Relaxed surfaces of LaCoSi2 (Cmcm)

Miller indices refer to the conventional cell with roughly a = 4.2 Å, b = 16.4 Å, c = 4.1 Å. A slab's termination, or an adsorbate's site, needn't be the most stable one. Unless it was free, the lattice is the bulk crystal's, which may come from another functional.

A (110) slab (12 Co, 12 La and 24 Si atoms), relaxed in r2SCAN:
48
Lattice="8.1601 0 0 -0.0103 8.5792 0 0 0 27.0652" pbc="T T F"
La 1.007 1.861 7.952
La 5.087 1.861 7.952
Si 3.029 4.037 8.534
Si 7.109 4.037 8.534
Co 0.992 5.122 8.796
Co 5.072 5.122 8.796
Si 1.013 7.442 9.053
Si 5.093 7.442 9.053
Si 3.058 0.158 9.569
Si 7.138 0.158 9.569
Co 3.056 2.35 10.156
Co 7.136 2.35 10.156
Si 1.025 3.493 10.522
Si 5.105 3.493 10.522
La 3.059 5.819 11.019
La 7.139 5.819 11.019
La 1.026 0.696 11.928
La 5.106 0.696 11.928
Si 3.057 2.984 12.479
Si 7.137 2.984 12.479
Co 1.016 4.086 12.798
Co 5.096 4.086 12.798
Si 1.027 6.313 13.357
Si 5.107 6.313 13.357
Si 3.062 7.705 13.709
Si 7.142 7.705 13.709
Co 3.084 1.354 14.267
Co 7.165 1.354 14.267
Si 1.043 2.456 14.586
Si 5.123 2.456 14.586
La 3.075 4.743 15.137
La 7.155 4.743 15.137
La 1.031 8.199 16.046
La 5.111 8.199 16.046
Si 3.076 1.946 16.543
Si 7.156 1.946 16.543
Co 1.044 3.089 16.909
Co 5.124 3.089 16.909
Si 1.042 5.281 17.496
Si 5.122 5.281 17.496
Si 3.077 6.577 18.013
Si 7.157 6.577 18.013
Co 3.108 0.317 18.269
Co 7.188 0.317 18.269
Si 1.071 1.403 18.531
Si 5.151 1.403 18.531
La 3.093 3.579 19.113
La 7.173 3.579 19.113

A (131) slab (8 Co, 8 La and 16 Si atoms), relaxed in r2SCAN:
32
Lattice="5.8759 0 0 1.297 9.4112 0 0 0 24.9635" pbc="T T F"
Co 0.731 1.661 8.17
La 3.776 0.706 8.363
Si 6.499 7.196 8.365
La 3.623 6.087 8.679
Si 2.028 3.412 8.828
Si 5.268 3.398 8.833
Si 2.141 8.917 8.902
Co 6.554 5.167 9.304
Co 3.625 2.995 10.393
Si 3.567 8.35 10.825
La 0.71 1.857 11.096
Si 2.072 4.704 11.099
Si 5.107 4.689 11.1
La 6.492 7.462 11.441
Si 3.652 0.952 11.462
Co 3.55 6.313 11.94
Co 6.45 4.477 13.023
Si 5.05 0.428 13.502
La 3.508 3.329 13.522
Si 2.051 6.086 13.864
Si 4.892 6.101 13.863
La 3.413 8.933 13.868
Si 0.556 2.44 14.138
Co 6.374 7.795 14.57
Co 3.445 5.624 15.66
Si 1.983 1.873 16.061
Si 2.094 7.378 16.135
Si 4.732 7.392 16.13
La 6.376 4.704 16.285
La 4.926 0.674 16.601
Si 3.5 3.595 16.599
Co 3.392 9.128 16.793

A (150) slab (16 Co, 16 La and 32 Si atoms), relaxed in r2SCAN:
64
Lattice="8.1601 0 0 -0.0306 13.4672 0 0 0 24.7926" pbc="T T F"
Si 3.063 2.976 7.937
Si 7.143 2.976 7.937
Si 1.008 8.31 7.852
Si 5.088 8.31 7.852
La 3.051 5.958 8.155
La 7.131 5.958 8.155
Co 3.063 0.924 8.749
Co 7.143 0.924 8.749
Co 1.023 2.858 8.749
Co 5.103 2.858 8.749
La 1.003 11.386 8.734
La 5.083 11.386 8.734
Si 3.047 9.03 9.002
Si 7.127 9.03 9.002
Si 1.023 0.774 9.62
Si 5.103 0.774 9.62
Si 1.016 4.652 10.198
Si 5.096 4.652 10.198
Si 3.038 12.809 10.603
Si 7.118 12.809 10.603
Co 3.045 10.486 10.759
Co 7.125 10.486 10.759
La 1.009 7.95 11.058
La 5.089 7.95 11.058
La 3.061 2.403 11.237
La 7.141 2.403 11.237
Si 3.054 5.591 11.341
Si 7.134 5.591 11.341
Co 0.997 13.342 11.667
Co 5.077 13.342 11.667
Si 1.004 10.967 11.869
Si 5.084 10.967 11.869
Si 3.045 9.43 12.923
Si 7.125 9.43 12.923
Co 3.052 7.055 13.125
Co 7.132 7.055 13.125
Si 1.026 1.338 13.451
Si 5.106 1.338 13.451
La 1.019 4.526 13.556
La 5.099 4.526 13.556
La 3.04 12.446 13.734
La 7.12 12.446 13.734
Co 1.004 9.91 14.033
Co 5.085 9.91 14.033
Si 1.011 7.587 14.189
Si 5.091 7.587 14.189
Si 3.064 2.277 14.594
Si 7.144 2.277 14.594
Si 3.057 6.155 15.172
Si 7.137 6.155 15.172
Si 1.002 11.366 15.791
Si 5.082 11.366 15.791
Co 3.057 4.071 16.043
Co 7.137 4.071 16.043
Co 1.017 6.005 16.043
Co 5.097 6.005 16.043
La 3.046 9.01 16.059
La 7.127 9.01 16.059
La 1.028 0.971 16.638
La 5.108 0.971 16.638
Si 1.017 3.953 16.856
Si 5.097 3.953 16.856
Si 3.041 12.086 16.941
Si 7.121 12.086 16.941

A (111) slab (16 Co, 16 La and 32 Si atoms, net moment 0.5 μB), relaxed in r2SCAN:
64
Lattice="5.8759 0 0 -2.834 16.8865 0 0 0 27.2314" pbc="T T F"
Si 1.696 3.013 8.19
Si 5.1 2.987 8.191
La 0.471 0.342 8.748
Si -0.93 8.07 8.789
Si 0.544 16.33 8.756
Co 3.388 1.769 8.898
La 2.004 9.294 8.954
Co -0.951 10.264 9.318
La 3.43 5.294 9.528
Co 0.446 4.216 9.566
La -0.944 13.596 9.619
Si 0.506 6.49 9.834
Si 1.985 14.696 9.841
Co 1.931 12.272 9.899
Si 1.866 2.639 10.655
Si 4.804 2.644 10.656
Si 0.29 11.104 11.002
Si 3.557 11.097 10.959
Si -2.458 15.872 11.508
Si 1.879 7.535 11.571
La 3.312 0.084 11.712
Co 0.363 1.268 11.847
La -1.046 8.503 11.917
Co 1.902 9.798 11.937
Co 3.284 3.51 12.274
La 0.357 4.757 12.508
Co -1.058 11.994 12.605
Si 3.307 5.807 12.651
La 1.902 13.212 12.652
Si -1.034 14.253 12.76
Si 1.684 2.159 13.535
Si 4.795 2.17 13.522
Si 0.463 10.615 13.696
Si 3.227 10.604 13.71
Si 0.347 15.407 14.471
Co 3.205 0.78 14.626
Si -1.161 6.967 14.58
La -2.59 16.449 14.579
La 1.789 8.017 14.723
Co -1.138 9.265 14.958
Co 0.245 2.977 15.295
La 3.192 4.271 15.315
Co 1.784 11.506 15.384
La -1.166 12.69 15.52
Si 0.268 5.24 15.661
Si 1.77 13.789 15.723
Si 1.856 1.67 16.229
Si 4.465 1.677 16.272
Si 0.28 10.135 16.576
Si 3.219 10.13 16.575
Co 0.215 0.503 17.332
Si 1.64 6.284 17.397
Si 3.203 14.964 17.391
La 0.256 16.065 17.612
La 4.592 7.48 17.704
Co 1.7 8.558 17.665
Co 3.098 2.51 17.913
La 0.142 3.481 18.277
Co -1.241 11.005 18.333
Si 3.077 4.705 18.442
La 1.675 12.433 18.484
Si -1.232 13.331 18.475
Si 0.45 9.762 19.042
Si 2.922 9.787 19.04

A (001) slab (12 Co, 12 La and 24 Si atoms), relaxed in r2SCAN:
48
Lattice="8.4763 0 0 2.1185 8.3135 0 0 0 25.8466" pbc="T T F"
Co 2.193 2.957 7.829
Co 6.431 2.957 7.829
La 2.137 6.472 7.761
La 6.376 6.472 7.761
Si 2.121 0.558 7.894
Si 6.359 0.558 7.894
Si 4.31 4.127 7.857
Si 8.548 4.127 7.857
La 4.219 1.768 9.843
La 8.458 1.768 9.843
Co 4.192 5.293 9.836
Co 8.43 5.293 9.836
Si 2.06 4.167 9.864
Si 6.298 4.167 9.864
Si 4.23 7.576 9.863
Si 8.469 7.576 9.863
Si 2.096 0.69 11.908
Si 6.335 0.69 11.908
Co 2.099 3.009 11.851
Co 6.337 3.009 11.851
Si 4.213 4.175 11.934
Si 8.451 4.175 11.934
La 2.1 6.493 11.915
La 6.338 6.493 11.915
La 4.218 1.811 13.931
La 8.456 1.811 13.931
Si 2.105 4.128 13.912
Si 6.343 4.128 13.912
Si 4.221 7.613 13.938
Si 8.459 7.613 13.938
Co 4.218 5.294 13.996
Co 8.456 5.294 13.996
Si 2.087 0.727 15.984
Si 6.325 0.727 15.984
Co 2.126 3.01 16.011
Co 6.364 3.01 16.011
Si 4.257 4.136 15.982
Si 8.495 4.136 15.982
La 2.098 6.535 16.003
La 6.336 6.535 16.003
Si 2.008 4.176 17.99
Si 6.246 4.176 17.99
Co 4.124 5.346 18.018
Co 8.363 5.346 18.018
Si 4.197 7.745 17.953
Si 8.435 7.745 17.953
La 4.18 1.832 18.085
La 8.418 1.832 18.085

A (010) slab (8 Co, 8 La and 16 Si atoms, net moment 1.2 μB), relaxed in r2SCAN:
32
Lattice="5.8759 0 0 0.2239 5.8857 0 0 0 30.8296" pbc="T T F"
Si 5.295 0.86 8.334
Si 2.446 3.799 8.321
La 2.337 0.838 8.869
La 5.371 3.786 8.863
Co 2.664 4.002 10.531
Co 5.498 1.059 10.552
Si 1.106 2.502 11.346
Si 3.623 2.093 11.409
Si 0.796 5.032 11.41
Si 4.153 5.438 11.351
Co 2.081 0.609 12.262
Co 5.132 3.552 12.266
La 5.196 0.779 13.764
La 2.372 3.722 13.763
Si 2.231 0.753 14.665
Si 5.286 3.695 14.664
Si 0.798 2.204 16.166
Si 3.852 5.146 16.165
La 3.712 2.177 17.067
La 0.887 5.121 17.066
Co 0.951 2.347 18.564
Co 4.003 5.29 18.568
Si 5.288 0.868 19.42
Si 2.461 3.807 19.421
Si 1.931 0.462 19.479
Si 4.978 3.397 19.484
Co 3.419 1.897 20.299
Co 0.586 4.841 20.277
La 0.713 2.113 21.966
La 3.747 5.061 21.961
Si 3.638 2.1 22.508
Si 0.788 5.039 22.495

A (101) slab (28 Co, 28 La and 56 Si atoms), relaxed in r2SCAN:
112
Lattice="5.8759 0 0 -0.0161 33.2539 0 0 0 24.4725" pbc="T T F"
La 5.085 10.297 7.831
La 2.109 14.71 7.785
La 5.077 26.924 7.831
La 2.101 31.337 7.785
Si 2.151 9.116 7.884
Si 5.044 15.747 7.934
Si 2.143 25.743 7.884
Si 5.036 32.374 7.934
Co 2.1 11.36 7.983
Co 2.092 27.987 7.983
Si 1.852 4.174 8.231
Si 5.185 4.215 8.228
Co 5.004 13.424 8.213
Si 1.844 20.801 8.231
Si 5.177 20.842 8.228
Co 4.996 30.051 8.213
Co 3.508 5.318 9.142
Co 3.5 21.945 9.142
Si 0.582 0.562 9.246
La 3.543 1.742 9.196
Si 3.549 7.657 9.17
Si 0.574 17.189 9.246
La 3.535 18.368 9.196
Si 3.541 24.284 9.17
La 0.614 6.667 9.296
La 0.606 23.293 9.296
Co 0.56 2.822 9.376
Co 0.552 19.449 9.376
Si 0.743 12.447 9.456
Si 3.347 12.471 9.476
Si 0.735 29.074 9.456
Si 3.339 29.098 9.476
Si 2.006 4.146 10.736
Si 4.911 4.15 10.728
Si 4.935 9.056 10.698
Co 4.944 11.377 10.672
Si 2.014 15.931 10.717
Si 1.998 20.773 10.736
Si 4.903 20.776 10.728
Si 4.927 25.682 10.698
Co 4.936 28.004 10.672
Si 2.006 32.558 10.717
La 2.009 10.045 10.843
Co 1.992 13.689 10.843
La 2.001 26.672 10.843
Co 1.984 30.316 10.843
La 4.937 14.806 10.868
La 4.929 31.433 10.868
Si 3.416 0.756 12.201
Co 3.422 3.067 12.242
Co 0.477 5.241 12.23
La 3.426 6.486 12.213
Si 0.523 12.451 12.22
Si 3.408 17.383 12.201
Co 3.414 19.694 12.242
Co 0.469 21.868 12.23
La 3.418 23.113 12.213
Si 0.514 29.078 12.22
La 0.473 1.822 12.259
Si 0.483 7.552 12.271
Si 3.369 12.484 12.252
La 0.465 18.449 12.259
Si 0.475 24.179 12.271
Si 3.361 29.111 12.252
La 4.83 10.129 13.604
Co 1.899 11.246 13.629
La 1.882 14.89 13.629
La 4.822 26.756 13.604
Co 1.891 27.873 13.629
La 1.874 31.517 13.629
Si 1.894 4.162 13.737
Si 4.864 4.159 13.744
Si 1.886 20.789 13.737
Si 4.856 20.785 13.744
Si 1.877 9.004 13.755
Co 4.823 13.558 13.801
Si 4.832 15.88 13.774
Si 1.869 25.631 13.755
Co 4.815 30.185 13.801
Si 4.824 32.506 13.774
Si 0.544 12.464 14.996
Si 3.148 12.488 15.017
Si 0.536 29.091 14.996
Si 3.14 29.115 15.017
Co 3.339 5.486 15.097
Co 3.331 22.113 15.097
La 3.286 1.642 15.176
Si 3.317 7.746 15.227
La 3.278 18.269 15.176
Si 3.309 24.373 15.227
Si 0.35 0.651 15.302
Co 0.391 2.99 15.33
La 0.356 6.567 15.277
Si 0.342 17.278 15.302
Co 0.383 19.617 15.33
La 0.348 23.194 15.277
Si 2.047 4.134 16.242
Si 4.59 4.093 16.244
Si 4.582 20.72 16.244
Si 2.039 20.761 16.242
Co 4.763 11.511 16.26
Co 4.755 28.138 16.26
Si 4.723 9.188 16.538
Co 1.791 13.575 16.489
Si 4.715 25.815 16.538
Co 1.783 30.202 16.489
La 4.682 14.638 16.641
Si 1.741 15.819 16.589
La 4.674 31.265 16.641
Si 1.733 32.446 16.589
La 1.782 10.225 16.688
La 1.774 26.852 16.688

A (061) slab (20 Co, 20 La and 40 Si atoms), relaxed in r2SCAN:
80
Lattice="8.4763 0 0 -2.0903 14.8007 0 0 0 25.9599" pbc="T T F"
Si 0.011 3.313 7.817
Si 4.249 3.313 7.817
La 0.032 12.982 8.255
La 4.27 12.982 8.255
Co -0.009 1.207 8.442
Co 4.229 1.207 8.442
Si 2.104 8.396 8.438
Si 6.342 8.396 8.438
La -0.01 6.166 8.472
La 4.228 6.166 8.472
Co 2.128 3.205 8.633
Co 6.366 3.205 8.633
Si 2.084 10.773 8.594
Si 6.322 10.773 8.594
Si 2.121 1.015 9.213
Si 6.359 1.015 9.213
Si -1.932 14.37 10.156
Si 2.306 14.37 10.156
Si 2.111 4.793 10.378
Si 6.349 4.793 10.378
Co 1.864 12.148 10.392
Co 6.102 12.148 10.392
La -0.037 9.576 10.475
La 4.202 9.576 10.475
Si 2.117 7.289 10.598
Si 6.355 7.289 10.598
La -0.008 2.527 11
La 4.231 2.527 11
Co 0.202 14.716 11.176
Co 4.441 14.716 11.176
Si -0.243 12.489 11.354
Si 3.995 12.489 11.354
Si 2.059 10.877 12.412
Si 6.297 10.877 12.412
La 0.027 6.118 12.608
La 4.265 6.118 12.608
Co 2.154 8.547 12.563
Co 6.393 8.547 12.563
Si 2.091 1.314 12.992
Si 6.329 1.314 12.992
Si 2.106 3.88 12.968
Si 6.344 3.88 12.968
Co -0.048 11.447 13.397
Co 4.19 11.447 13.397
La 2.079 13.877 13.352
La 6.318 13.877 13.352
Si 0.047 9.117 13.548
Si 4.286 9.117 13.548
Si 2.35 7.506 14.606
Si 6.588 7.506 14.606
Co 1.904 5.278 14.784
Co 6.142 5.278 14.784
La -0.034 2.666 14.96
La 4.204 2.666 14.96
Si -0.01 12.706 15.362
Si 4.228 12.706 15.362
La 2.143 10.418 15.485
La 6.381 10.418 15.485
Si 2.086 0.4 15.582
Si 6.324 0.4 15.582
Co 0.243 7.846 15.568
Co 4.481 7.846 15.568
Si -0.199 5.625 15.804
Si 4.039 5.625 15.804
Si 2.076 4.179 16.747
Si 6.314 4.179 16.747
Co 2.069 1.989 17.327
Co 6.307 1.989 17.327
Si 0.023 9.221 17.366
Si 4.261 9.221 17.366
Co -0.032 3.986 17.518
Co 4.206 3.986 17.518
Si 0.003 11.598 17.522
Si 4.241 11.598 17.522
La 2.117 13.828 17.488
La 6.355 13.828 17.488
La 2.075 7.012 17.705
La 6.313 7.012 17.705
Si -0.053 1.88 18.142
Si 4.186 1.88 18.142

A (100) slab (20 Co, 20 La and 40 Si atoms), relaxed in r2SCAN:
80
Lattice="8.1601 0 0 4.0696 16.6269 0 0 0 24.1189" pbc="T T F"
Si 5.093 7.652 7.7
Si 9.173 7.652 7.7
Si 3.062 8.975 7.7
Si 7.142 8.975 7.7
La 1.011 1.912 7.842
La 5.091 1.912 7.842
La 7.147 14.715 7.841
La 11.227 14.715 7.841
Co 5.076 5.307 7.904
Co 9.156 5.307 7.904
Co 3.072 11.32 7.901
Co 7.152 11.32 7.901
Si 3.025 4.181 8.008
Si 7.105 4.181 8.008
Si 5.118 12.449 8.005
Si 9.198 12.449 8.005
Si 3.066 0.704 9.862
Si 7.146 0.704 9.862
La 3.075 6.52 9.937
La 7.155 6.52 9.937
La 5.093 10.107 9.936
La 9.173 10.107 9.936
Si 5.097 15.921 9.862
Si 9.177 15.921 9.862
Co 3.087 2.963 9.962
Co 7.167 2.963 9.962
Si 1.05 4.133 10.003
Si 5.13 4.133 10.003
Si 7.123 12.495 10
Si 11.203 12.495 10
Co 5.085 13.662 9.966
Co 9.165 13.662 9.966
La 1.034 1.764 12.059
La 5.114 1.764 12.059
Si 3.074 4.11 12.058
Si 7.154 4.11 12.058
Co 5.115 5.307 12.06
Co 9.195 5.307 12.06
Si 5.115 7.606 12.06
Si 9.195 7.606 12.06
Si 3.055 9.021 12.059
Si 7.135 9.021 12.059
Co 3.055 11.321 12.059
Co 7.135 11.321 12.059
Si 5.096 12.518 12.061
Si 9.176 12.518 12.061
La 7.136 14.864 12.059
La 11.216 14.864 12.059
Si 1.047 4.133 14.119
Si 5.127 4.133 14.119
Si 7.12 12.495 14.116
Si 11.2 12.495 14.116
Co 3.085 2.966 14.153
Co 7.165 2.966 14.153
La 3.077 6.52 14.183
La 7.157 6.52 14.183
La 5.095 10.107 14.182
La 9.175 10.107 14.182
Co 5.083 13.664 14.157
Co 9.163 13.664 14.157
Si 3.073 0.707 14.257
Si 7.153 0.707 14.257
Si 5.104 15.923 14.257
Si 9.184 15.923 14.257
Si 3.052 4.178 16.114
Si 7.132 4.178 16.114
Si 5.145 12.446 16.111
Si 9.225 12.446 16.111
Co 5.098 5.307 16.218
Co 9.178 5.307 16.218
Co 3.094 11.321 16.215
Co 7.174 11.321 16.215
La 1.023 1.913 16.278
La 5.103 1.913 16.278
La 7.159 14.715 16.277
La 11.239 14.715 16.277
Si 5.108 7.652 16.419
Si 9.188 7.652 16.419
Si 3.077 8.976 16.419
Si 7.157 8.976 16.419

A (151) slab (24 Co, 24 La and 48 Si atoms), relaxed in r2SCAN with the first 36 atoms held:
96
Lattice="11.2399 0 0 -1.8243 11.6093 0 0 0 29.0124" pbc="T T F"
Si 10.517 1.062 12.227
Si 9.605 6.867 12.227
Si 7.796 5.146 12.379
Si 6.883 10.95 12.379
La -0.372 4.089 12.952
La -1.284 9.894 12.952
Co 4.613 1.787 13.065
Co 3.701 7.592 13.065
Si 3.023 0.104 13.407
Si 2.561 3.009 13.402
Si 2.111 5.909 13.407
Si 1.649 8.813 13.402
Co 0.971 1.326 13.744
Co 0.059 7.131 13.744
La 5.044 4.828 13.857
La 4.132 10.633 13.857
Si 8.116 3.772 14.43
Si 7.204 9.577 14.43
Si 6.307 2.051 14.582
Si 5.395 7.856 14.582
La 9.38 0.995 15.155
La 8.467 6.799 15.155
Co 2.212 4.497 15.268
Co 1.3 10.302 15.268
Si 0.623 2.815 15.61
Si 0.161 5.719 15.606
Si -0.289 8.619 15.61
Si -0.752 11.523 15.606
Co 9.811 4.036 15.948
Co 8.898 9.841 15.948
La 3.556 1.734 16.06
La 2.643 7.539 16.06
Si 6.628 0.677 16.633
Si 5.716 6.482 16.633
Si 3.907 4.761 16.786
Si 2.994 10.566 16.786
Si 2.452 7.202 8.02
Si 0.742 5.599 8.056
La 3.566 4.399 8.556
La 2.549 10.323 8.616
Si 7.152 0.169 8.758
Co 8.156 2.17 8.983
Co 7.167 7.958 9.098
Si 6.009 6.057 9.249
Co 4.297 7.527 9.231
Si 5.464 9.448 9.152
Si 6.427 3.599 9.288
La 9.091 5.239 9.319
La 8.172 11.002 9.423
Co 5.595 1.532 9.498
Si 0.891 4.213 10.042
Si 10.276 2.416 10.118
Si -0.215 9.981 10.075
Si 9.292 8.22 10.169
La 2.001 1.333 10.759
La 1.127 7.211 10.768
Co 5.053 10.883 10.916
Si 4.606 2.956 11.124
Co 5.895 4.848 11.142
Si 3.686 8.96 11.144
Si 4.037 6.258 11.162
Si 4.871 0.363 11.302
Co 2.732 4.362 11.438
Co 1.624 10.176 11.459
La 7.564 2.104 11.733
La 6.588 7.954 11.732
La 6.859 3.719 17.28
La 6.011 9.479 17.28
Co 0.451 1.462 17.575
Co -0.265 7.256 17.553
Si 9.552 5.46 17.71
Si 8.563 11.174 17.85
Co 8.529 0.975 17.87
Si 9.818 2.867 17.889
Si 8.913 8.473 17.868
Co 7.546 6.55 18.097
La 0.233 10.221 18.244
La 1.182 4.49 18.253
Si 3.308 9.212 18.843
Si 4.148 3.408 18.894
Si 1.575 7.451 18.937
Si 2.292 1.611 18.971
Co 8.829 4.291 19.515
La 4.427 6.43 19.589
La 5.332 0.584 19.694
Si 7.996 2.224 19.725
Co 8.302 9.906 19.781
Si 6.59 11.376 19.763
Si 7.135 7.985 19.861
Co 5.432 9.475 19.914
Co 6.268 3.653 20.029
Si 7.271 5.654 20.254
La 10.05 7.11 20.396
La 10.858 1.423 20.456
Si 2.441 0.224 20.956
Si -1.092 10.23 20.992
